Relaxed structures: Fm-3m Ag(111) on P-6m2 WN(0001)

1 cell of Ag(111) on 1 of WN(0001), with [1-10] along [11-20]; the film is strained by −1.5% and −1.5% in the plane and +1.3% along its normal. The learned potential PET-MAD placed the film on the substrate, for up to three pairs of terminations. DFT then relaxed up to 6 Å on each side of the interface, with the rest of the substrate held and the rest of the film rigid, and the same atoms of each slab alone.

The slab of P-6m2 WN(0001) alone (4 N and 4 W atoms), relaxed in r2SCAN+rVV10:
8
Lattice="2.8449 0 0 -1.4224 2.4637 0 0 0 23.04" pbc="T T F"
W 0.007 0.006 6.665
N 0.008 1.647 8.092
W 0.009 0.005 9.468
N 0.003 1.644 10.916
W -1.417 2.463 12.351
N 0.007 1.641 13.731
W 0.003 0.001 15.257
N 0.003 1.645 16.38
